Relaxed structures from a DFT study of the reaction Ga (adatom) + Si (top layer) → Ga (top layer) + Si (adatom) (an adatom's exchange into the top layer) on clean Si(001)-2×1, strained by +3.0% in its plane

They can include metastable forms and reference structures, such as a clean host or a free molecule. Learned potentials proposed many of the starting structures, and made any amorphous part.

A slab (GaH32Si112, net moment 1 μB), relaxed in r2SCAN+rVV10 with the first 64 atoms held:
145
Lattice="15.836 0 0 0 15.836 0 0 0 25" pbc="T T F"
H 1.98 0.826 6
H 5.939 0.826 6
H 9.898 0.826 6
H 13.857 0.826 6
H 1.98 3.134 6
H 5.939 3.134 6
H 9.898 3.134 6
H 13.857 3.134 6
H 1.98 4.785 6
H 5.939 4.785 6
H 9.898 4.785 6
H 13.857 4.785 6
H 1.98 7.093 6
H 5.939 7.093 6
H 9.898 7.093 6
H 13.857 7.093 6
H 1.98 8.743 6
H 5.939 8.743 6
H 9.898 8.743 6
H 13.857 8.743 6
H 1.98 11.052 6
H 5.939 11.052 6
H 9.898 11.052 6
H 13.857 11.052 6
H 1.98 12.703 6
H 5.939 12.703 6
H 9.898 12.703 6
H 13.857 12.703 6
H 1.98 15.011 6
H 5.939 15.011 6
H 9.898 15.011 6
H 13.857 15.011 6
Si 1.98 1.98 6.942
Si 5.939 1.98 6.942
Si 9.898 1.98 6.942
Si 13.857 1.98 6.942
Si 1.98 5.939 6.942
Si 5.939 5.939 6.942
Si 9.898 5.939 6.942
Si 13.857 5.939 6.942
Si 1.98 9.898 6.942
Si 5.939 9.898 6.942
Si 9.898 9.898 6.942
Si 13.857 9.898 6.942
Si 1.98 13.857 6.942
Si 5.939 13.857 6.942
Si 9.898 13.857 6.942
Si 13.857 13.857 6.942
Si 0 1.98 8.273
Si 3.959 1.98 8.273
Si 7.918 1.98 8.273
Si 11.877 1.98 8.273
Si 0 5.939 8.273
Si 3.959 5.939 8.273
Si 7.918 5.939 8.273
Si 11.877 5.939 8.273
Si 0 9.898 8.273
Si 3.959 9.898 8.273
Si 7.918 9.898 8.273
Si 11.877 9.898 8.273
Si 0 13.857 8.273
Si 3.959 13.857 8.273
Si 7.918 13.857 8.273
Si 11.877 13.857 8.273
Si 3.978 0.002 9.608
Si 7.873 0 9.599
Si 11.896 0.001 9.604
Si 15.799 0.007 9.617
Si 4.002 3.961 9.599
Si 7.909 3.956 9.593
Si 11.917 3.956 9.592
Si 15.798 3.955 9.591
Si 3.983 7.919 9.594
Si 7.877 7.923 9.587
Si 11.885 7.92 9.598
Si 15.774 7.922 9.593
Si 4.012 11.872 9.608
Si 7.905 11.875 9.606
Si 11.924 11.877 9.596
Si 15.826 11.871 9.612
Si 1.976 3.954 10.813
Si 9.92 3.956 10.835
Si 1.953 7.933 10.806
Si 9.87 7.921 10.833
Si 9.925 11.878 10.837
Si 9.875 15.834 10.834
Si 1.973 0.011 10.867
Si 2.012 11.86 10.857
Si 13.839 0.001 11.038
Si 5.967 3.948 11.009
Si 13.858 3.95 11.018
Si 5.934 7.937 11.006
Si 13.824 7.923 11.021
Si 5.964 11.874 11.038
Si 13.874 11.88 11.024
Si 5.922 15.829 11.029
Si 1.887 5.945 12.038
Si 1.98 2.015 12.148
Si 9.902 1.977 12.112
Si 9.89 5.939 12.106
Si 2.006 9.866 12.14
Si 9.897 9.898 12.114
Si 1.997 13.852 12.135
Si 9.9 13.857 12.116
Si 6.002 5.945 12.346
Si 5.978 1.979 12.405
Si 13.837 1.984 12.42
Si 13.795 5.934 12.382
Si 5.961 9.892 12.426
Si 13.822 9.9 12.401
Si 5.958 13.853 12.422
Si 13.84 13.852 12.415
Si 3.833 5.96 13.373
Si 0.113 1.942 13.618
Si 8.061 1.876 13.629
Si 3.886 2.019 13.621
Si 11.742 2.075 13.631
Si 11.725 5.843 13.626
Si 0.054 5.935 13.555
Si 8.053 6.037 13.628
Si 8.056 9.802 13.631
Si 0.093 9.861 13.592
Si 3.859 9.957 13.646
Si 11.738 9.993 13.634
Si 3.86 13.745 13.632
Si 11.746 13.761 13.631
Si 0.113 13.921 13.609
Si 8.055 13.95 13.631
Si 10.873 -0.001 14.321
Si 8.922 3.956 14.308
Si 10.864 7.92 14.323
Si 1.041 11.879 14.327
Si 8.926 11.876 14.323
Si 2.971 15.806 14.333
Si 0.751 3.979 14.638
Si 3.128 4.051 14.623
Si 3.187 7.875 14.62
Si 0.789 7.877 14.675
Si 0.744 0.007 14.851
Si 11.145 3.96 14.997
Si 8.631 7.918 15.005
Si 3.262 11.857 14.97
Si 11.154 11.879 15
Si 8.644 15.831 15.003
Ga 3.596 5.955 16.197

A slab (GaH32Si112, net moment 1 μB), relaxed in r2SCAN+rVV10 with the first 64 atoms held:
145
Lattice="15.836 0 0 0 15.836 0 0 0 25" pbc="T T F"
H 1.98 0.826 6
H 5.939 0.826 6
H 9.898 0.826 6
H 13.857 0.826 6
H 1.98 3.134 6
H 5.939 3.134 6
H 9.898 3.134 6
H 13.857 3.134 6
H 1.98 4.785 6
H 5.939 4.785 6
H 9.898 4.785 6
H 13.857 4.785 6
H 1.98 7.093 6
H 5.939 7.093 6
H 9.898 7.093 6
H 13.857 7.093 6
H 1.98 8.743 6
H 5.939 8.743 6
H 9.898 8.743 6
H 13.857 8.743 6
H 1.98 11.052 6
H 5.939 11.052 6
H 9.898 11.052 6
H 13.857 11.052 6
H 1.98 12.703 6
H 5.939 12.703 6
H 9.898 12.703 6
H 13.857 12.703 6
H 1.98 15.011 6
H 5.939 15.011 6
H 9.898 15.011 6
H 13.857 15.011 6
Si 1.98 1.98 6.942
Si 5.939 1.98 6.942
Si 9.898 1.98 6.942
Si 13.857 1.98 6.942
Si 1.98 5.939 6.942
Si 5.939 5.939 6.942
Si 9.898 5.939 6.942
Si 13.857 5.939 6.942
Si 1.98 9.898 6.942
Si 5.939 9.898 6.942
Si 9.898 9.898 6.942
Si 13.857 9.898 6.942
Si 1.98 13.857 6.942
Si 5.939 13.857 6.942
Si 9.898 13.857 6.942
Si 13.857 13.857 6.942
Si 0 1.98 8.273
Si 3.959 1.98 8.273
Si 7.918 1.98 8.273
Si 11.877 1.98 8.273
Si 0 5.939 8.273
Si 3.959 5.939 8.273
Si 7.918 5.939 8.273
Si 11.877 5.939 8.273
Si 0 9.898 8.273
Si 3.959 9.898 8.273
Si 7.918 9.898 8.273
Si 11.877 9.898 8.273
Si 0 13.857 8.273
Si 3.959 13.857 8.273
Si 7.918 13.857 8.273
Si 11.877 13.857 8.273
Si 4.006 0.002 9.599
Si 7.906 0 9.605
Si 11.921 -0.001 9.604
Si 15.822 0.003 9.6
Si 3.972 3.959 9.602
Si 7.861 3.959 9.594
Si 11.892 3.959 9.6
Si 15.778 3.959 9.595
Si 4.008 7.915 9.598
Si 7.906 7.918 9.605
Si 11.922 7.919 9.603
Si 15.822 7.914 9.6
Si 3.976 11.877 9.599
Si 7.869 11.877 9.598
Si 11.897 11.877 9.598
Si 15.796 11.877 9.599
Si 2.002 0.011 10.838
Si 1.945 3.96 10.822
Si 9.868 3.96 10.818
Si 2.004 7.906 10.836
Si 1.964 11.876 10.839
Si 9.878 11.876 10.825
Si 9.921 7.921 10.852
Si 9.92 15.832 10.853
Si 5.959 0.013 11.02
Si 13.878 0.014 11.019
Si 5.915 3.96 11.027
Si 13.832 3.959 11.029
Si 5.96 7.905 11.02
Si 13.878 7.904 11.019
Si 5.917 11.876 11.023
Si 13.845 11.876 11.019
Si 1.974 1.99 12.112
Si 9.89 1.989 12.112
Si 1.976 5.929 12.114
Si 9.891 5.93 12.112
Si 2.001 9.895 12.115
Si 9.911 9.919 12.126
Si 9.91 13.833 12.127
Si 1.999 13.857 12.117
Si 5.942 1.988 12.415
Si 13.862 1.986 12.416
Si 5.942 5.931 12.416
Si 13.861 5.933 12.418
Si 5.929 9.884 12.39
Si 13.851 9.885 12.385
Si 5.93 13.87 12.39
Si 13.852 13.868 12.384
Si 3.838 1.908 13.615
Si 11.756 1.907 13.615
Si 0.124 2.103 13.634
Si 8.041 2.097 13.629
Si 0.123 5.816 13.636
Si 8.042 5.823 13.629
Si 3.839 6.016 13.62
Si 11.755 6.017 13.618
Si 3.847 9.789 13.614
Si 11.767 9.846 13.6
Si 0.109 9.905 13.582
Si 8.02 9.942 13.593
Si 0.106 13.845 13.584
Si 8.019 13.808 13.592
Si 11.769 13.903 13.598
Si 3.849 13.961 13.614
Si 8.92 0.022 14.297
Si 1.03 0.05 14.307
Si 2.936 3.963 14.324
Si 10.848 3.962 14.331
Si 1.038 7.865 14.309
Si 8.928 7.895 14.299
Si 3.152 11.876 14.434
Si 0.862 11.875 14.634
Si 11.19 11.876 14.663
Si 8.681 11.875 14.809
Si 11.149 7.934 14.896
Si 11.142 15.82 14.878
Si 3.251 0.018 14.951
Si 0.709 3.959 15.033
Si 8.625 3.96 15.019
Si 3.258 7.902 14.968
Ga 10.061 11.898 16.92

A slab (GaH32Si112, net moment 1 μB), relaxed in r2SCAN+rVV10 with the first 64 atoms held:
145
Lattice="15.836 0 0 0 15.836 0 0 0 25" pbc="T T F"
H 1.98 0.826 6
H 5.939 0.826 6
H 9.898 0.826 6
H 13.857 0.826 6
H 1.98 3.134 6
H 5.939 3.134 6
H 9.898 3.134 6
H 13.857 3.134 6
H 1.98 4.785 6
H 5.939 4.785 6
H 9.898 4.785 6
H 13.857 4.785 6
H 1.98 7.093 6
H 5.939 7.093 6
H 9.898 7.093 6
H 13.857 7.093 6
H 1.98 8.743 6
H 5.939 8.743 6
H 9.898 8.743 6
H 13.857 8.743 6
H 1.98 11.052 6
H 5.939 11.052 6
H 9.898 11.052 6
H 13.857 11.052 6
H 1.98 12.703 6
H 5.939 12.703 6
H 9.898 12.703 6
H 13.857 12.703 6
H 1.98 15.011 6
H 5.939 15.011 6
H 9.898 15.011 6
H 13.857 15.011 6
Si 1.98 1.98 6.942
Si 5.939 1.98 6.942
Si 9.898 1.98 6.942
Si 13.857 1.98 6.942
Si 1.98 5.939 6.942
Si 5.939 5.939 6.942
Si 9.898 5.939 6.942
Si 13.857 5.939 6.942
Si 1.98 9.898 6.942
Si 5.939 9.898 6.942
Si 9.898 9.898 6.942
Si 13.857 9.898 6.942
Si 1.98 13.857 6.942
Si 5.939 13.857 6.942
Si 9.898 13.857 6.942
Si 13.857 13.857 6.942
Si 0 1.98 8.273
Si 3.959 1.98 8.273
Si 7.918 1.98 8.273
Si 11.877 1.98 8.273
Si 0 5.939 8.273
Si 3.959 5.939 8.273
Si 7.918 5.939 8.273
Si 11.877 5.939 8.273
Si 0 9.898 8.273
Si 3.959 9.898 8.273
Si 7.918 9.898 8.273
Si 11.877 9.898 8.273
Si 0 13.857 8.273
Si 3.959 13.857 8.273
Si 7.918 13.857 8.273
Si 11.877 13.857 8.273
Si 4.011 0.003 9.602
Si 7.91 0.005 9.608
Si 11.924 0.002 9.603
Si 15.819 0.001 9.607
Si 3.976 3.957 9.599
Si 7.857 3.955 9.592
Si 11.894 3.956 9.596
Si 15.802 3.954 9.591
Si 4.002 7.919 9.598
Si 7.884 7.924 9.589
Si 11.912 7.92 9.597
Si 15.823 7.922 9.596
Si 3.981 11.877 9.603
Si 7.887 11.87 9.613
Si 11.894 11.873 9.607
Si 15.781 11.877 9.597
Si 9.866 3.943 10.81
Si 1.964 3.957 10.837
Si 1.999 7.928 10.839
Si 9.893 7.918 10.815
Si 1.952 11.88 10.821
Si 2.005 15.828 10.839
Si 9.927 0.023 10.853
Si 9.894 11.859 10.868
Si 5.965 0.009 11.028
Si 13.853 3.941 11
Si 5.912 3.957 11.029
Si 5.949 7.92 11.021
Si 13.875 7.933 11.006
Si 5.928 11.877 11.031
Si 13.834 11.881 11.033
Si 13.872 15.833 11.033
Si 9.789 5.931 12.037
Si 2.003 1.98 12.122
Si 9.906 2.002 12.148
Si 1.996 5.936 12.116
Si 1.977 9.91 12.111
Si 1.978 13.849 12.114
Si 9.92 13.862 12.122
Si 9.904 9.861 12.151
Si 13.874 5.934 12.336
Si 5.962 1.982 12.421
Si 13.837 1.982 12.414
Si 5.936 5.945 12.397
Si 5.931 9.895 12.41
Si 13.88 9.896 12.416
Si 5.938 13.863 12.405
Si 13.863 13.858 12.426
Si 11.719 5.92 13.391
Si 3.858 1.88 13.618
Si 0.108 1.991 13.589
Si 8.019 5.829 13.594
Si 0.103 5.922 13.587
Si 3.847 6.041 13.611
Si 3.834 9.822 13.619
Si 11.791 9.843 13.641
Si 8.03 9.909 13.622
Si 0.132 10.026 13.636
Si 0.128 13.738 13.636
Si 8.043 13.83 13.597
Si 3.842 13.937 13.618
Si 11.763 13.971 13.631
Si 11.75 1.942 13.657
Si 8.049 2.133 13.662
Si 8.935 0.066 14.322
Si 1.026 7.968 14.304
Si 2.941 11.881 14.323
Si 1.036 15.788 14.313
Si 3.144 3.961 14.434
Si 10.941 11.9 14.398
Si 10.948 4.002 14.585
Si 8.67 7.855 14.596
Si 0.854 3.957 14.651
Si 11.055 7.817 14.684
Si 8.693 11.876 14.769
Si 11.156 0.028 14.952
Si 3.243 7.93 14.952
Si 0.713 11.882 15.036
Si 3.256 15.825 14.959
Si 8.556 4.022 15.082
Ga 11.47 5.854 16.19

A slab (GaH32Si112, net moment 3 μB), relaxed in r2SCAN+rVV10 with the first 64 atoms held:
145
Lattice="15.836 0 0 0 15.836 0 0 0 25" pbc="T T F"
H 1.98 0.826 6
H 5.939 0.826 6
H 9.898 0.826 6
H 13.857 0.826 6
H 1.98 3.134 6
H 5.939 3.134 6
H 9.898 3.134 6
H 13.857 3.134 6
H 1.98 4.785 6
H 5.939 4.785 6
H 9.898 4.785 6
H 13.857 4.785 6
H 1.98 7.093 6
H 5.939 7.093 6
H 9.898 7.093 6
H 13.857 7.093 6
H 1.98 8.743 6
H 5.939 8.743 6
H 9.898 8.743 6
H 13.857 8.743 6
H 1.98 11.052 6
H 5.939 11.052 6
H 9.898 11.052 6
H 13.857 11.052 6
H 1.98 12.703 6
H 5.939 12.703 6
H 9.898 12.703 6
H 13.857 12.703 6
H 1.98 15.011 6
H 5.939 15.011 6
H 9.898 15.011 6
H 13.857 15.011 6
Si 1.98 1.98 6.942
Si 5.939 1.98 6.942
Si 9.898 1.98 6.942
Si 13.857 1.98 6.942
Si 1.98 5.939 6.942
Si 5.939 5.939 6.942
Si 9.898 5.939 6.942
Si 13.857 5.939 6.942
Si 1.98 9.898 6.942
Si 5.939 9.898 6.942
Si 9.898 9.898 6.942
Si 13.857 9.898 6.942
Si 1.98 13.857 6.942
Si 5.939 13.857 6.942
Si 9.898 13.857 6.942
Si 13.857 13.857 6.942
Si 0 1.98 8.273
Si 3.959 1.98 8.273
Si 7.918 1.98 8.273
Si 11.877 1.98 8.273
Si 0 5.939 8.273
Si 3.959 5.939 8.273
Si 7.918 5.939 8.273
Si 11.877 5.939 8.273
Si 0 9.898 8.273
Si 3.959 9.898 8.273
Si 7.918 9.898 8.273
Si 11.877 9.898 8.273
Si 0 13.857 8.273
Si 3.959 13.857 8.273
Si 7.918 13.857 8.273
Si 11.877 13.857 8.273
Si 3.968 0.002 9.598
Si 7.875 0.001 9.595
Si 4.013 3.959 9.594
Si 7.905 3.959 9.6
Si 11.934 3.959 9.597
Si 15.818 3.959 9.603
Si 3.968 7.916 9.598
Si 7.876 7.917 9.595
Si 11.898 7.92 9.609
Si 15.788 7.921 9.608
Si 4.002 11.877 9.592
Si 7.9 11.877 9.593
Si 11.929 11.877 9.598
Si 15.81 11.877 9.599
Si 11.898 15.834 9.609
Si 15.788 15.833 9.608
Si 2.008 3.958 10.822
Si 9.929 3.96 10.824
Si 1.957 7.922 10.849
Si 9.877 7.923 10.843
Si 1.992 11.877 10.821
Si 9.919 11.878 10.82
Si 1.957 15.831 10.849
Si 9.876 15.832 10.842
Si 5.918 0.024 11
Si 5.962 3.959 11.021
Si 13.877 3.959 11.037
Si 5.918 7.893 11
Si 13.838 7.922 11.046
Si 5.953 11.877 11.006
Si 13.871 11.877 11.039
Si 13.838 15.831 11.046
Si 1.988 1.986 12.114
Si 9.896 1.985 12.113
Si 1.987 5.931 12.114
Si 9.896 5.935 12.114
Si 1.962 9.917 12.116
Si 9.881 9.916 12.114
Si 1.962 13.836 12.117
Si 9.881 13.841 12.115
Si 5.934 1.988 12.407
Si 13.85 1.98 12.428
Si 5.934 5.93 12.406
Si 13.85 5.937 12.427
Si 5.945 9.873 12.353
Si 13.865 9.909 12.437
Si 13.864 13.845 12.437
Si 5.945 13.88 12.353
Si 0.126 1.9 13.621
Si 8.031 1.892 13.613
Si 3.841 2.092 13.622
Si 11.741 2.079 13.635
Si 3.841 5.825 13.622
Si 11.742 5.837 13.636
Si 0.126 6.017 13.622
Si 8.03 6.023 13.611
Si 8.02 9.833 13.567
Si 0.147 9.86 13.647
Si 3.865 9.943 13.552
Si 11.739 9.949 13.631
Si 3.866 13.811 13.553
Si 11.74 13.806 13.633
Si 0.147 13.891 13.647
Si 8.02 13.921 13.567
Si 2.977 0.019 14.308
Si 10.821 0.019 14.325
Si 1.027 3.959 14.327
Si 8.916 3.957 14.329
Si 2.976 7.899 14.307
Si 10.823 7.898 14.322
Si 0.884 11.876 14.655
Si 8.452 11.877 14.712
Si 10.901 11.877 14.763
Si 0.754 7.924 14.911
Si 8.592 7.937 14.921
Si 3.332 11.877 14.869
Si 0.754 15.829 14.909
Si 8.591 15.816 14.927
Si 3.254 3.959 14.999
Si 11.14 3.958 14.992
Ga 5.881 11.871 15.579

A slab (GaH32Si112, net moment 1 μB), relaxed in r2SCAN+rVV10 with the first 64 atoms held:
145
Lattice="15.836 0 0 0 15.836 0 0 0 22.5" pbc="T T F"
H 1.98 0.826 6
H 5.939 0.826 6
H 9.898 0.826 6
H 13.857 0.826 6
H 1.98 3.134 6
H 5.939 3.134 6
H 9.898 3.134 6
H 13.857 3.134 6
H 1.98 4.785 6
H 5.939 4.785 6
H 9.898 4.785 6
H 13.857 4.785 6
H 1.98 7.093 6
H 5.939 7.093 6
H 9.898 7.093 6
H 13.857 7.093 6
H 1.98 8.743 6
H 5.939 8.743 6
H 9.898 8.743 6
H 13.857 8.743 6
H 1.98 11.052 6
H 5.939 11.052 6
H 9.898 11.052 6
H 13.857 11.052 6
H 1.98 12.703 6
H 5.939 12.703 6
H 9.898 12.703 6
H 13.857 12.703 6
H 1.98 15.011 6
H 5.939 15.011 6
H 9.898 15.011 6
H 13.857 15.011 6
Si 1.98 1.98 6.943
Si 5.939 1.98 6.943
Si 9.898 1.98 6.943
Si 13.857 1.98 6.943
Si 1.98 5.939 6.943
Si 5.939 5.939 6.943
Si 9.898 5.939 6.943
Si 13.857 5.939 6.943
Si 1.98 9.898 6.943
Si 5.939 9.898 6.943
Si 9.898 9.898 6.943
Si 13.857 9.898 6.943
Si 1.98 13.857 6.943
Si 5.939 13.857 6.943
Si 9.898 13.857 6.943
Si 13.857 13.857 6.943
Si 0 1.98 8.273
Si 3.959 1.98 8.273
Si 7.918 1.98 8.273
Si 11.877 1.98 8.273
Si 0 5.939 8.273
Si 3.959 5.939 8.273
Si 7.918 5.939 8.273
Si 11.877 5.939 8.273
Si 0 9.898 8.273
Si 3.959 9.898 8.273
Si 7.918 9.898 8.273
Si 11.877 9.898 8.273
Si 0 13.857 8.273
Si 3.959 13.857 8.273
Si 7.918 13.857 8.273
Si 11.877 13.857 8.273
Si 4.01 0.003 9.601
Si 7.911 0.005 9.609
Si 11.921 0.001 9.604
Si 15.817 0.001 9.608
Si 3.977 3.958 9.6
Si 7.856 3.955 9.592
Si 11.893 3.957 9.596
Si 15.802 3.954 9.591
Si 4.001 7.919 9.598
Si 7.882 7.924 9.588
Si 11.912 7.92 9.596
Si 15.822 7.922 9.596
Si 3.981 11.876 9.604
Si 7.889 11.87 9.613
Si 11.897 11.874 9.604
Si 15.782 11.877 9.596
Si 9.864 3.945 10.81
Si 1.964 3.956 10.838
Si 1.998 7.928 10.839
Si 9.891 7.921 10.813
Si 1.952 11.88 10.822
Si 2.004 15.828 10.839
Si 9.926 0.018 10.858
Si 9.899 11.857 10.865
Si 5.965 0.01 11.028
Si 13.852 3.941 10.998
Si 5.913 3.957 11.032
Si 5.947 7.918 11.02
Si 13.874 7.934 11.006
Si 5.93 11.876 11.032
Si 13.835 11.881 11.032
Si 13.869 15.832 11.033
Si 9.787 5.933 12.036
Si 2.003 1.981 12.122
Si 9.904 2.002 12.148
Si 1.995 5.936 12.116
Si 1.976 9.91 12.111
Si 9.911 9.862 12.148
Si 1.977 13.849 12.114
Si 9.927 13.856 12.127
Si 13.873 5.934 12.334
Si 5.963 1.983 12.424
Si 13.838 1.983 12.411
Si 5.939 5.946 12.402
Si 5.928 9.892 12.409
Si 13.878 9.897 12.416
Si 5.933 13.863 12.403
Si 13.861 13.857 12.426
Si 11.718 5.928 13.388
Si 3.858 1.88 13.619
Si 0.107 1.993 13.588
Si 8.024 5.829 13.6
Si 0.101 5.921 13.585
Si 3.847 6.039 13.612
Si 3.832 9.823 13.621
Si 8.03 9.876 13.618
Si 11.788 9.862 13.638
Si 0.129 10.027 13.633
Si 0.126 13.738 13.633
Si 3.838 13.936 13.621
Si 8.038 13.852 13.594
Si 11.762 13.943 13.632
Si 11.751 1.949 13.652
Si 8.052 2.14 13.663
Si 8.94 0.075 14.328
Si 1.017 7.968 14.304
Si 2.933 11.881 14.324
Si 1.033 15.789 14.313
Si 3.14 3.96 14.433
Si 10.949 4.008 14.588
Si 8.683 7.845 14.631
Si 8.769 11.868 14.645
Si 11.064 11.893 14.587
Si 0.849 3.957 14.656
Si 11.075 7.826 14.686
Si 11.163 0.023 14.922
Si 3.234 7.929 14.947
Si 0.703 11.882 15.037
Si 3.253 15.826 14.96
Si 8.559 4.023 15.089
Ga 11.49 5.86 16.184

A slab (GaH32Si112, net moment 1 μB), relaxed in r2SCAN+rVV10 with the first 64 atoms held:
145
Lattice="15.836 0 0 0 15.836 0 0 0 22.5" pbc="T T F"
H 1.98 0.826 6
H 5.939 0.826 6
H 9.898 0.826 6
H 13.857 0.826 6
H 1.98 3.134 6
H 5.939 3.134 6
H 9.898 3.134 6
H 13.857 3.134 6
H 1.98 4.785 6
H 5.939 4.785 6
H 9.898 4.785 6
H 13.857 4.785 6
H 1.98 7.093 6
H 5.939 7.093 6
H 9.898 7.093 6
H 13.857 7.093 6
H 1.98 8.743 6
H 5.939 8.743 6
H 9.898 8.743 6
H 13.857 8.743 6
H 1.98 11.052 6
H 5.939 11.052 6
H 9.898 11.052 6
H 13.857 11.052 6
H 1.98 12.703 6
H 5.939 12.703 6
H 9.898 12.703 6
H 13.857 12.703 6
H 1.98 15.011 6
H 5.939 15.011 6
H 9.898 15.011 6
H 13.857 15.011 6
Si 1.98 1.98 6.943
Si 5.939 1.98 6.943
Si 9.898 1.98 6.943
Si 13.857 1.98 6.943
Si 1.98 5.939 6.943
Si 5.939 5.939 6.943
Si 9.898 5.939 6.943
Si 13.857 5.939 6.943
Si 1.98 9.898 6.943
Si 5.939 9.898 6.943
Si 9.898 9.898 6.943
Si 13.857 9.898 6.943
Si 1.98 13.857 6.943
Si 5.939 13.857 6.943
Si 9.898 13.857 6.943
Si 13.857 13.857 6.943
Si 0 1.98 8.273
Si 3.959 1.98 8.273
Si 7.918 1.98 8.273
Si 11.877 1.98 8.273
Si 0 5.939 8.273
Si 3.959 5.939 8.273
Si 7.918 5.939 8.273
Si 11.877 5.939 8.273
Si 0 9.898 8.273
Si 3.959 9.898 8.273
Si 7.918 9.898 8.273
Si 11.877 9.898 8.273
Si 0 13.857 8.273
Si 3.959 13.857 8.273
Si 7.918 13.857 8.273
Si 11.877 13.857 8.273
Si 7.899 0 9.592
Si 3.966 3.97 9.582
Si 7.881 3.959 9.604
Si 11.905 3.961 9.597
Si 15.803 3.962 9.593
Si 4.007 7.916 9.603
Si 7.9 7.913 9.609
Si 11.897 7.912 9.622
Si 15.818 7.923 9.6
Si 3.987 11.881 9.613
Si 7.882 11.882 9.613
Si 11.884 11.884 9.615
Si 15.786 11.877 9.592
Si 3.988 15.826 9.577
Si 11.924 15.831 9.598
Si 15.827 15.827 9.59
Si 1.967 3.962 10.836
Si 9.9 3.957 10.843
Si 2 7.931 10.837
Si 1.953 11.878 10.823
Si 2.001 15.823 10.832
Si 9.913 15.831 10.833
Si 9.887 7.884 10.893
Si 9.875 11.899 10.88
Si 5.901 3.987 10.988
Si 13.858 3.964 11.008
Si 5.959 7.918 11.03
Si 13.873 7.935 11.019
Si 13.842 11.877 11.021
Si 5.931 15.811 10.969
Si 13.891 15.811 11
Si 5.937 11.89 11.05
Si 2.019 1.978 12.107
Si 9.984 1.97 12.098
Si 2.002 5.94 12.115
Si 1.974 9.909 12.114
Si 9.882 9.896 12.147
Si 1.98 13.848 12.113
Si 9.88 5.889 12.203
Si 9.878 13.894 12.176
Si 5.879 1.969 12.264
Si 13.911 1.957 12.34
Si 5.938 5.94 12.42
Si 13.864 5.956 12.381
Si 5.929 9.898 12.416
Si 13.869 9.909 12.416
Si 13.883 13.848 12.41
Si 5.94 13.887 12.43
Si 7.968 1.992 13.354
Si 3.873 1.872 13.596
Si 11.873 1.893 13.569
Si 0.135 1.984 13.567
Si 0.115 5.927 13.583
Si 3.847 6.047 13.613
Si 11.818 5.985 13.642
Si 3.832 9.824 13.62
Si 8.017 9.899 13.634
Si 11.76 9.916 13.613
Si 0.127 10.025 13.637
Si 0.135 13.734 13.638
Si 3.838 13.945 13.62
Si 11.785 13.863 13.617
Si 7.993 5.809 13.708
Si 8.022 13.986 13.695
Si 1.032 7.971 14.309
Si 2.941 11.885 14.323
Si 1.057 15.783 14.303
Si 3.167 3.953 14.416
Ga 10.996 3.907 14.466
Si 0.876 3.952 14.626
Si 8.725 7.875 14.645
Si 11.029 7.939 14.643
Si 8.739 11.924 14.634
Si 11.045 11.895 14.648
Si 11.126 0.003 14.703
Si 8.746 0.183 14.803
Si 8.61 3.771 14.872
Si 3.251 7.935 14.961
Si 0.715 11.879 15.038
Si 3.277 15.834 14.964
Si 7.383 1.901 15.712
